Relaxed surfaces of SrCaSn2 (Pmma)

Miller indices refer to the conventional cell with roughly a = 4.4 Å, b = 4.9 Å, c = 11.8 Å. A slab's termination, or an adsorbate's site, needn't be the most stable one. Unless it was free, the lattice is the bulk crystal's, which may come from another functional.

A (010) slab (4 Ca, 8 Sn and 4 Sr atoms), relaxed in RPBE with the first 8 atoms held:
16
Lattice="4.5254 0 0 0 12.1174 0 0 0 22.9389" pbc="T T F"
Sr 1.131 1.747 6.41
Sr 3.394 10.371 6.41
Sn 1.131 5.154 6.55
Sn 3.394 6.964 6.55
Sn 3.394 0.992 8.963
Ca 3.394 4.473 8.963
Ca 1.131 7.644 8.963
Sn 1.131 11.126 8.963
Sr 1.131 1.67 11.489
Sn 1.131 5.058 11.463
Sn 3.394 7.06 11.463
Sr 3.394 10.447 11.489
Ca 3.394 4.352 13.785
Ca 1.131 7.766 13.785
Sn 3.394 0.912 14.104
Sn 1.131 11.206 14.104

A (010) slab (4 Ca, 8 Sn and 4 Sr atoms), relaxed in RPBE with the first 8 atoms held:
16
Lattice="4.5254 0 0 0 12.1174 0 0 0 22.9389" pbc="T T F"
Sn 3.394 0.911 6.347
Sn 1.131 11.206 6.347
Ca 3.394 4.348 6.644
Ca 1.131 7.77 6.644
Sr 1.131 1.675 8.963
Sn 1.131 5.07 8.963
Sn 3.394 7.048 8.963
Sr 3.394 10.442 8.963
Ca 3.394 4.43 11.363
Ca 1.131 7.687 11.363
Sn 3.394 0.989 11.581
Sn 1.131 11.129 11.581
Sn 1.131 5.158 13.775
Sn 3.394 6.96 13.775
Sr 1.131 1.765 14.097
Sr 3.394 10.352 14.097

A (010) slab with CO added as an adsorbate (1 C, 8 Ca, 1 O, 16 Sn and 8 Sr atoms), relaxed in RPBE with the first 16 atoms held:
34
Lattice="9.0508 0 0 0 12.1174 0 0 0 22.9389" pbc="T T F"
Sr 1.131 1.747 6.41
Sr 5.657 1.747 6.41
Sr 3.394 10.371 6.41
Sr 7.919 10.371 6.41
Sn 1.131 5.154 6.55
Sn 5.657 5.154 6.55
Sn 3.394 6.964 6.55
Sn 7.919 6.964 6.55
Sn 3.394 0.992 8.963
Sn 7.919 0.992 8.963
Ca 3.394 4.473 8.963
Ca 7.919 4.473 8.963
Ca 1.131 7.644 8.963
Ca 5.657 7.644 8.963
Sn 1.131 11.126 8.963
Sn 5.657 11.126 8.963
Sn 1.149 5.073 11.382
Sn 3.396 7.043 11.396
Sn 7.925 7.033 11.388
Sr 1.138 1.639 11.479
Sr 5.657 1.661 11.509
Sr 3.384 10.423 11.456
Sr 7.931 10.42 11.453
Sn 5.642 5.041 11.638
Ca 5.681 7.863 13.537
Ca 8.154 4.286 13.787
Ca 1.11 7.683 13.809
Ca 3.158 4.234 13.885
Sn 3.373 0.827 14.104
Sn 7.948 0.837 14.092
Sn 1.129 11.118 14.096
Sn 5.662 11.166 14.087
C 1.012 5.315 14.606
O 2.078 5.943 15.011

A (010) slab with CO added as an adsorbate (1 C, 8 Ca, 1 O, 16 Sn and 8 Sr atoms), relaxed in RPBE with the first 16 atoms held:
34
Lattice="9.0508 0 0 0 12.1174 0 0 0 22.9389" pbc="T T F"
Sn 3.394 0.911 6.347
Sn 7.919 0.911 6.347
Sn 1.131 11.206 6.347
Sn 5.657 11.206 6.347
Ca 3.394 4.348 6.644
Ca 7.919 4.348 6.644
Ca 1.131 7.77 6.644
Ca 5.657 7.77 6.644
Sr 1.131 1.675 8.963
Sr 5.657 1.675 8.963
Sn 1.131 5.07 8.963
Sn 5.657 5.07 8.963
Sn 3.394 7.048 8.963
Sn 7.919 7.048 8.963
Sr 3.394 10.442 8.963
Sr 7.919 10.442 8.963
Ca 7.924 4.419 11.343
Ca 3.395 4.417 11.354
Ca 1.137 7.674 11.355
Ca 5.652 7.677 11.371
Sn 7.917 0.985 11.485
Sn 1.138 11.148 11.533
Sn 3.396 0.989 11.56
Sn 5.646 11.096 11.674
Sn 1.136 5.125 13.757
Sn 5.663 5.144 13.78
Sn 3.386 6.919 13.798
Sn 7.939 6.917 13.781
Sr 5.725 1.799 13.898
Sr 1.077 1.767 14.013
Sr 8.033 10.295 14.036
Sr 3.234 10.284 14.087
C 0.976 11.416 15.097
O 2.015 12.04 15.476
